Relaxed structures from a DFT study of SiH2Cl2 adsorbed on bare θ-TaN(0001), ending in Ta

They can include metastable forms and reference structures, such as a clean host or a free molecule. Learned potentials proposed many of the starting structures, and made any amorphous part.

A slab (Cl2H2N36SiTa48), relaxed in r2SCAN+rVV10 with the first 36 atoms held:
89
Lattice="10.1499 0 0 -5.0749 8.79 0 0 0 30" pbc="T T F"
Ta 0 0 5
Ta 5.075 0 5
Ta 2.537 1.465 5
Ta 7.612 1.465 5
Ta 0 2.93 5
Ta 5.075 2.93 5
Ta -2.537 4.395 5
Ta 2.537 4.395 5
Ta 0 5.86 5
Ta 5.075 5.86 5
Ta -2.537 7.325 5
Ta 2.537 7.325 5
N 3.383 0 6.44
N 8.458 0 6.44
N 0.846 1.465 6.44
N 5.921 1.465 6.44
N -1.692 2.93 6.44
N 3.383 2.93 6.44
N 0.846 4.395 6.44
N 5.921 4.395 6.44
N -1.692 5.86 6.44
N 3.383 5.86 6.44
N -4.229 7.325 6.44
N 0.846 7.325 6.44
Ta 0 0 7.88
Ta 5.075 0 7.88
Ta 2.537 1.465 7.88
Ta 7.612 1.465 7.88
Ta 0 2.93 7.88
Ta 5.075 2.93 7.88
Ta -2.537 4.395 7.88
Ta 2.537 4.395 7.88
Ta 0 5.86 7.88
Ta 5.075 5.86 7.88
Ta -2.537 7.325 7.88
Ta 2.537 7.325 7.88
N 0.844 1.461 9.324
N 5.921 1.464 9.321
N -1.692 2.93 9.32
N 3.382 2.927 9.32
N 0.845 4.394 9.321
N 5.919 4.395 9.319
N -1.693 5.861 9.319
N 3.383 5.859 9.32
N 0.847 7.324 9.32
N 5.919 7.326 9.326
N -1.692 8.789 9.32
N 3.386 8.789 9.324
Ta 2.534 1.459 10.769
Ta 7.615 1.467 10.768
Ta -0.003 2.928 10.767
Ta 5.074 2.93 10.765
Ta -2.54 4.398 10.765
Ta 2.537 4.391 10.765
Ta 0 5.861 10.765
Ta 5.073 5.861 10.768
Ta -2.539 7.326 10.768
Ta 2.544 7.324 10.769
Ta -5.075 8.788 10.783
Ta 0.001 8.789 10.766
N 3.397 0.009 12.178
N 8.458 0.005 12.192
N 0.838 1.466 12.192
N 5.922 1.463 12.173
N 3.375 2.917 12.176
N 8.45 2.938 12.183
N 0.843 4.391 12.172
N 5.924 4.387 12.176
N -1.688 5.851 12.177
N 3.366 5.851 12.178
N 0.859 7.324 12.176
N 5.914 7.335 12.206
Ta 5.108 0.003 13.647
Ta 2.55 1.486 13.642
Ta 7.593 1.48 13.645
Ta 5.077 2.909 13.639
Ta -0.01 2.954 13.643
Ta 2.513 4.37 13.647
Ta 7.607 4.399 13.64
Ta 0.014 5.843 13.64
Ta 2.511 7.322 13.643
Ta 10.126 0.039 13.737
Ta 5.052 5.834 13.658
Ta -2.503 7.329 13.658
H 4.744 5.99 15.511
H -2.481 7.678 15.508
Si -3.902 6.758 15.682
Cl -4.998 8.669 16.268
Cl -3.465 6.004 17.539

A slab (Cl2H2N36SiTa48), relaxed in r2SCAN+rVV10 with the first 36 atoms held:
89
Lattice="10.1499 0 0 -5.0749 8.79 0 0 0 30" pbc="T T F"
Ta 0 0 5
Ta 5.075 0 5
Ta 2.537 1.465 5
Ta 7.612 1.465 5
Ta 0 2.93 5
Ta 5.075 2.93 5
Ta -2.537 4.395 5
Ta 2.537 4.395 5
Ta 0 5.86 5
Ta 5.075 5.86 5
Ta -2.537 7.325 5
Ta 2.537 7.325 5
N 3.383 0 6.44
N 8.458 0 6.44
N 0.846 1.465 6.44
N 5.921 1.465 6.44
N -1.692 2.93 6.44
N 3.383 2.93 6.44
N 0.846 4.395 6.44
N 5.921 4.395 6.44
N -1.692 5.86 6.44
N 3.383 5.86 6.44
N -4.229 7.325 6.44
N 0.846 7.325 6.44
Ta 0 0 7.88
Ta 5.075 0 7.88
Ta 2.537 1.465 7.88
Ta 7.612 1.465 7.88
Ta 0 2.93 7.88
Ta 5.075 2.93 7.88
Ta -2.537 4.395 7.88
Ta 2.537 4.395 7.88
Ta 0 5.86 7.88
Ta 5.075 5.86 7.88
Ta -2.537 7.325 7.88
Ta 2.537 7.325 7.88
N 3.382 0.002 9.327
N 0.849 1.463 9.322
N 5.916 1.467 9.323
N -1.691 2.929 9.319
N 3.381 2.929 9.333
N 0.849 4.395 9.323
N 5.916 4.391 9.323
N -1.69 5.86 9.319
N 3.382 5.856 9.328
N 0.846 7.328 9.319
N 5.92 7.321 9.319
N 3.384 8.788 9.319
Ta 5.073 0.003 10.77
Ta 2.537 1.463 10.786
Ta 7.611 1.466 10.758
Ta 0.001 2.929 10.762
Ta 5.069 2.929 10.782
Ta 2.537 4.395 10.787
Ta 7.611 4.393 10.758
Ta 0.002 5.863 10.76
Ta 5.073 5.855 10.771
Ta -2.537 7.322 10.762
Ta 2.539 7.326 10.763
Ta -5.073 8.786 10.76
N 8.462 0.014 12.169
N 0.827 1.466 12.174
N 5.928 1.46 12.179
N -1.684 2.929 12.18
N 3.377 2.927 12.234
N 0.825 4.392 12.177
N 5.928 4.399 12.18
N -1.687 5.842 12.168
N 3.388 5.881 12.209
N 0.843 7.331 12.173
N 5.916 7.317 12.175
N -1.687 8.766 12.208
Ta -0.013 0.021 13.621
Ta 7.624 1.475 13.632
Ta 0.019 2.927 13.633
Ta -2.525 4.38 13.63
Ta -0.016 5.837 13.62
Ta 5.126 5.869 13.644
Ta -2.582 7.243 13.634
Ta 2.493 7.407 13.636
Ta 0.052 8.781 13.642
Ta 2.515 1.44 13.679
Ta 5.145 2.927 13.715
Ta 2.513 4.416 13.679
Cl 3.368 6.092 15.486
Cl -1.705 8.555 15.484
Si 3.421 2.93 15.573
H 5.067 2.937 15.606
H 3.271 2.917 17.051

A slab (Cl2H2N36SiTa48), relaxed in r2SCAN+rVV10 with the first 36 atoms held:
89
Lattice="10.1499 0 0 -5.0749 8.79 0 0 0 30" pbc="T T F"
Ta 0 0 5
Ta 5.075 0 5
Ta 2.537 1.465 5
Ta 7.612 1.465 5
Ta 0 2.93 5
Ta 5.075 2.93 5
Ta -2.537 4.395 5
Ta 2.537 4.395 5
Ta 0 5.86 5
Ta 5.075 5.86 5
Ta -2.537 7.325 5
Ta 2.537 7.325 5
N 3.383 0 6.44
N 8.458 0 6.44
N 0.846 1.465 6.44
N 5.921 1.465 6.44
N -1.692 2.93 6.44
N 3.383 2.93 6.44
N 0.846 4.395 6.44
N 5.921 4.395 6.44
N -1.692 5.86 6.44
N 3.383 5.86 6.44
N -4.229 7.325 6.44
N 0.846 7.325 6.44
Ta 0 0 7.88
Ta 5.075 0 7.88
Ta 2.537 1.465 7.88
Ta 7.612 1.465 7.88
Ta 0 2.93 7.88
Ta 5.075 2.93 7.88
Ta -2.537 4.395 7.88
Ta 2.537 4.395 7.88
Ta 0 5.86 7.88
Ta 5.075 5.86 7.88
Ta -2.537 7.325 7.88
Ta 2.537 7.325 7.88
N 0.843 1.465 9.325
N 5.92 1.465 9.321
N -1.691 2.931 9.322
N 3.381 2.931 9.325
N 0.847 4.395 9.325
N 5.921 4.396 9.323
N -1.691 5.86 9.328
N 3.383 5.858 9.33
N 0.846 7.322 9.324
N 5.92 7.322 9.324
N -1.694 8.788 9.323
N 3.383 8.786 9.323
Ta 10.148 0 10.769
Ta 2.533 1.464 10.767
Ta 7.61 1.462 10.759
Ta -0.003 2.929 10.764
Ta 5.072 2.931 10.762
Ta -2.536 4.399 10.77
Ta 2.539 4.396 10.778
Ta 0.003 5.857 10.771
Ta 5.075 5.859 10.773
Ta -2.538 7.323 10.769
Ta 2.539 7.32 10.772
Ta -0.001 8.789 10.76
N 8.453 -0.001 12.186
N 0.836 1.466 12.195
N 5.926 1.463 12.173
N 3.388 2.928 12.19
N 8.444 2.926 12.179
N 0.844 4.394 12.19
N 5.924 4.389 12.184
N -1.69 5.865 12.217
N 3.392 5.861 12.227
N -4.232 7.331 12.189
N 0.844 7.329 12.186
N -1.681 8.773 12.175
Ta 5.092 0.019 13.631
Ta 2.575 1.444 13.63
Ta 7.618 1.465 13.632
Ta 5.113 2.911 13.631
Ta 7.572 4.35 13.65
Ta 0.023 5.884 13.641
Ta 5.101 5.858 13.65
Ta 5.079 8.771 13.644
Ta -0.045 2.94 13.664
Ta 2.5 4.336 13.665
Ta -2.565 7.386 13.651
Ta 2.514 7.37 13.654
Cl -1.677 5.888 15.471
Cl 3.399 5.87 15.472
Si 1.51 2.689 15.597
H -0.143 2.764 15.556
H 1.606 2.703 17.079

A slab (Cl2H2N36SiTa48), relaxed in rev-vdW-DF2 with the first 36 atoms held:
89
Lattice="10.1844 0 0 -5.0922 8.8199 0 0 0 30.102" pbc="T T F"
Ta 0 0 5.017
Ta 5.092 0 5.017
Ta 2.546 1.47 5.017
Ta 7.638 1.47 5.017
Ta 0 2.94 5.017
Ta 5.092 2.94 5.017
Ta -2.546 4.41 5.017
Ta 2.546 4.41 5.017
Ta 0 5.88 5.017
Ta 5.092 5.88 5.017
Ta -2.546 7.35 5.017
Ta 2.546 7.35 5.017
N 3.394 0 6.462
N 8.487 0 6.462
N 0.849 1.47 6.462
N 5.941 1.47 6.462
N -1.698 2.94 6.462
N 3.395 2.94 6.462
N 0.849 4.41 6.462
N 5.941 4.41 6.462
N -1.698 5.88 6.462
N 3.394 5.88 6.462
N -4.243 7.35 6.462
N 0.849 7.35 6.462
Ta 0 0 7.907
Ta 5.092 0 7.907
Ta 2.546 1.47 7.907
Ta 7.638 1.47 7.907
Ta 0 2.94 7.907
Ta 5.092 2.94 7.907
Ta -2.546 4.41 7.907
Ta 2.546 4.41 7.907
Ta 0 5.88 7.907
Ta 5.092 5.88 7.907
Ta -2.546 7.35 7.907
Ta 2.546 7.35 7.907
N 8.49 -0.001 9.356
N 0.847 1.467 9.356
N 5.942 1.47 9.354
N -1.698 2.94 9.353
N 3.394 2.938 9.353
N 0.848 4.409 9.354
N 5.94 4.411 9.352
N -1.699 5.881 9.352
N 3.395 5.879 9.353
N 0.85 7.35 9.353
N -4.245 7.351 9.358
N -1.698 8.819 9.353
Ta 5.094 -0.001 10.802
Ta 2.543 1.464 10.806
Ta 7.641 1.472 10.805
Ta -0.003 2.938 10.804
Ta 5.091 2.941 10.802
Ta -2.548 4.413 10.802
Ta 2.546 4.407 10.802
Ta 0 5.881 10.801
Ta 5.091 5.881 10.804
Ta -2.548 7.351 10.804
Ta 2.552 7.35 10.806
Ta -5.091 8.818 10.817
N 3.408 0.008 12.22
N 8.489 0.006 12.233
N 0.841 1.47 12.233
N 5.942 1.468 12.213
N 3.387 2.928 12.217
N 8.48 2.948 12.224
N 0.847 4.407 12.213
N 5.943 4.403 12.22
N -1.693 5.873 12.219
N 3.38 5.873 12.221
N 0.862 7.349 12.217
N -4.25 7.36 12.248
Ta 5.121 0.005 13.689
Ta 2.559 1.494 13.685
Ta 7.618 1.482 13.689
Ta 5.096 2.918 13.682
Ta -0.005 2.962 13.687
Ta 2.522 4.39 13.689
Ta 7.636 4.41 13.683
Ta 0.015 5.862 13.683
Ta 5.073 5.856 13.702
Ta 2.518 7.349 13.686
Ta -2.512 7.351 13.701
Ta -0.024 0.04 13.772
H 4.763 5.995 15.569
H -2.474 7.699 15.565
Si -3.897 6.754 15.74
Cl -5.009 8.685 16.311
Cl -3.459 6.002 17.614

A slab (Cl2H2N36SiTa48), relaxed in vdW-DF2 with the first 36 atoms held:
89
Lattice="10.427 0 0 -5.2135 9.03 0 0 0 30.819" pbc="T T F"
Ta 0 0 5.137
Ta 5.214 0 5.137
Ta 2.606 1.505 5.137
Ta 7.82 1.505 5.137
Ta 0 3.01 5.137
Ta 5.214 3.01 5.137
Ta -2.606 4.515 5.137
Ta 2.606 4.515 5.137
Ta 0 6.02 5.137
Ta 5.213 6.02 5.137
Ta -2.606 7.525 5.137
Ta 2.606 7.525 5.137
N 3.475 0 6.616
N 8.689 0 6.616
N 0.869 1.505 6.616
N 6.083 1.505 6.616
N -1.738 3.01 6.616
N 3.475 3.01 6.616
N 0.869 4.515 6.616
N 6.083 4.515 6.616
N -1.738 6.02 6.616
N 3.475 6.02 6.616
N -4.345 7.525 6.616
N 0.869 7.525 6.616
Ta 0 0 8.095
Ta 5.214 0 8.095
Ta 2.606 1.505 8.095
Ta 7.82 1.505 8.095
Ta 0 3.01 8.095
Ta 5.214 3.01 8.095
Ta -2.606 4.515 8.095
Ta 2.606 4.515 8.095
Ta 0 6.02 8.095
Ta 5.213 6.02 8.095
Ta -2.606 7.525 8.095
Ta 2.606 7.525 8.095
N 8.689 0 9.577
N 0.868 1.504 9.577
N 6.085 1.504 9.575
N -1.738 3.009 9.578
N 3.476 3.01 9.575
N 0.867 4.512 9.575
N 6.081 4.516 9.575
N -1.739 6.021 9.575
N 3.477 6.019 9.574
N -4.345 7.525 9.579
N 0.867 7.524 9.574
N -1.739 9.027 9.575
Ta 2.602 1.501 11.06
Ta 7.82 1.505 11.067
Ta -0.001 3.01 11.067
Ta 5.215 3.013 11.061
Ta -2.607 4.517 11.063
Ta 2.608 4.511 11.059
Ta -0.003 6.021 11.059
Ta 5.212 6.019 11.067
Ta -2.607 7.526 11.067
Ta 2.611 7.527 11.058
Ta -5.212 9.026 11.071
Ta 0.001 9.027 11.059
N 3.478 -0.001 12.508
N 8.687 0.002 12.508
N 0.865 1.508 12.508
N 6.088 1.501 12.51
N 3.473 2.999 12.494
N 8.695 2.995 12.505
N 0.867 4.508 12.509
N 6.074 4.524 12.518
N -1.742 6.03 12.517
N 3.472 6.016 12.506
N 0.877 7.519 12.494
N 6.076 7.532 12.529
Ta 5.243 0.003 14.016
Ta 10.404 0.029 14.034
Ta 2.661 1.524 14.009
Ta 7.813 1.504 14.049
Ta -0.002 3.016 14.049
Ta 5.217 2.977 14.013
Ta 2.586 4.495 14.014
Ta 7.811 4.524 13.986
Ta 0.024 5.999 14.01
Ta 2.566 7.489 14.007
Ta 5.154 6.031 14.072
Ta -2.584 7.576 14.071
Si 6.963 5.991 15.99
H 5.342 6.25 16.012
H -2.868 7.522 16.012
Cl -0.832 1.472 16.052
Cl 7.21 5.561 18.024

A slab (Cl2H2N36SiTa48), relaxed in rev-vdW-DF2 with the first 36 atoms held:
89
Lattice="10.1844 0 0 -5.0922 8.8199 0 0 0 30.102" pbc="T T F"
Ta 0 0 5.017
Ta 5.092 0 5.017
Ta 2.546 1.47 5.017
Ta 7.638 1.47 5.017
Ta 0 2.94 5.017
Ta 5.092 2.94 5.017
Ta -2.546 4.41 5.017
Ta 2.546 4.41 5.017
Ta 0 5.88 5.017
Ta 5.092 5.88 5.017
Ta -2.546 7.35 5.017
Ta 2.546 7.35 5.017
N 3.394 0 6.462
N 8.487 0 6.462
N 0.849 1.47 6.462
N 5.941 1.47 6.462
N -1.698 2.94 6.462
N 3.395 2.94 6.462
N 0.849 4.41 6.462
N 5.941 4.41 6.462
N -1.698 5.88 6.462
N 3.394 5.88 6.462
N -4.243 7.35 6.462
N 0.849 7.35 6.462
Ta 0 0 7.907
Ta 5.092 0 7.907
Ta 2.546 1.47 7.907
Ta 7.638 1.47 7.907
Ta 0 2.94 7.907
Ta 5.092 2.94 7.907
Ta -2.546 4.41 7.907
Ta 2.546 4.41 7.907
Ta 0 5.88 7.907
Ta 5.092 5.88 7.907
Ta -2.546 7.35 7.907
Ta 2.546 7.35 7.907
N 0.846 1.47 9.358
N 5.94 1.47 9.354
N -1.696 2.941 9.355
N 3.392 2.942 9.357
N 0.85 4.41 9.357
N 5.941 4.412 9.355
N -1.696 5.88 9.359
N 3.395 5.878 9.362
N 0.849 7.348 9.356
N 5.94 7.348 9.356
N -1.699 8.819 9.355
N 3.395 8.817 9.355
Ta 10.183 0 10.806
Ta 2.541 1.47 10.804
Ta 7.636 1.467 10.796
Ta -0.003 2.94 10.801
Ta 5.089 2.941 10.799
Ta -2.544 4.414 10.805
Ta 2.547 4.411 10.813
Ta 0.003 5.878 10.806
Ta 5.093 5.879 10.809
Ta -2.547 7.347 10.805
Ta 2.548 7.345 10.808
Ta -0.001 8.819 10.797
N 8.482 -0.001 12.228
N 0.84 1.473 12.237
N 5.946 1.468 12.215
N 3.4 2.938 12.232
N 8.475 2.937 12.221
N 0.846 4.408 12.233
N 5.944 4.405 12.225
N -4.246 7.355 12.231
N 0.847 7.353 12.227
N -1.686 8.803 12.218
N -1.696 5.884 12.255
N 3.402 5.88 12.265
Ta 5.109 0.018 13.674
Ta 2.584 1.449 13.677
Ta 7.645 1.47 13.676
Ta -0.042 2.948 13.71
Ta 5.128 2.92 13.674
Ta 2.511 4.356 13.707
Ta 7.599 4.364 13.691
Ta 0.021 5.902 13.682
Ta 5.117 5.878 13.692
Ta -2.574 7.409 13.693
Ta 2.52 7.395 13.697
Ta 5.096 8.805 13.688
Cl -1.686 5.906 15.521
Cl 3.412 5.89 15.524
H -0.13 2.782 15.616
Si 1.529 2.709 15.655
H 1.631 2.732 17.146

A slab (Cl2H2N36SiTa48), relaxed in vdW-DF2 with the first 36 atoms held:
89
Lattice="10.427 0 0 -5.2135 9.03 0 0 0 30.819" pbc="T T F"
Ta 0 0 5.137
Ta 5.214 0 5.137
Ta 2.606 1.505 5.137
Ta 7.82 1.505 5.137
Ta 0 3.01 5.137
Ta 5.214 3.01 5.137
Ta -2.606 4.515 5.137
Ta 2.606 4.515 5.137
Ta 0 6.02 5.137
Ta 5.213 6.02 5.137
Ta -2.606 7.525 5.137
Ta 2.606 7.525 5.137
N 3.475 0 6.616
N 8.689 0 6.616
N 0.869 1.505 6.616
N 6.083 1.505 6.616
N -1.738 3.01 6.616
N 3.475 3.01 6.616
N 0.869 4.515 6.616
N 6.083 4.515 6.616
N -1.738 6.02 6.616
N 3.475 6.02 6.616
N -4.345 7.525 6.616
N 0.869 7.525 6.616
Ta 0 0 8.095
Ta 5.214 0 8.095
Ta 2.606 1.505 8.095
Ta 7.82 1.505 8.095
Ta 0 3.01 8.095
Ta 5.214 3.01 8.095
Ta -2.606 4.515 8.095
Ta 2.606 4.515 8.095
Ta 0 6.02 8.095
Ta 5.213 6.02 8.095
Ta -2.606 7.525 8.095
Ta 2.606 7.525 8.095
N 0.866 1.505 9.581
N 6.081 1.505 9.576
N -1.736 3.011 9.577
N 3.473 3.012 9.58
N 0.87 4.515 9.58
N 6.083 4.517 9.578
N -1.737 6.02 9.583
N 3.476 6.018 9.586
N 0.869 7.523 9.578
N 6.082 7.522 9.579
N -1.74 9.029 9.578
N 3.475 9.026 9.577
Ta 10.425 0.001 11.062
Ta 2.6 1.506 11.063
Ta 7.818 1.502 11.053
Ta -0.002 3.01 11.061
Ta 5.209 3.011 11.056
Ta -2.602 4.52 11.065
Ta 2.609 4.516 11.074
Ta 0.005 6.017 11.066
Ta 5.216 6.018 11.067
Ta -2.606 7.522 11.064
Ta 2.609 7.519 11.066
Ta -0.002 9.029 11.053
N 0.858 1.509 12.523
N 6.087 1.504 12.494
N 3.475 3.007 12.52
N 8.681 3.008 12.51
N 0.869 4.512 12.524
N 6.091 4.511 12.51
N -1.732 6.026 12.544
N -4.345 7.53 12.515
N 0.87 7.527 12.513
N -1.732 9.015 12.504
N 3.466 9.028 12.51
N 3.487 6.02 12.558
Ta 5.232 0.024 14.001
Ta 2.648 1.482 14.019
Ta 7.824 1.502 14.002
Ta 5.257 2.988 14
Ta 2.568 4.457 14.044
Ta 7.772 4.458 14.026
Ta 0.027 6.049 14.014
Ta 5.246 6.019 14.026
Ta -2.641 7.596 14.028
Ta 2.575 7.582 14.033
Ta 5.217 9.009 14.01
Ta -0.047 3.017 14.057
Cl -1.721 6.048 15.923
Cl 3.506 6.052 15.929
Si 1.6 2.79 16.014
H -0.044 2.871 15.985
H 1.705 2.856 17.495
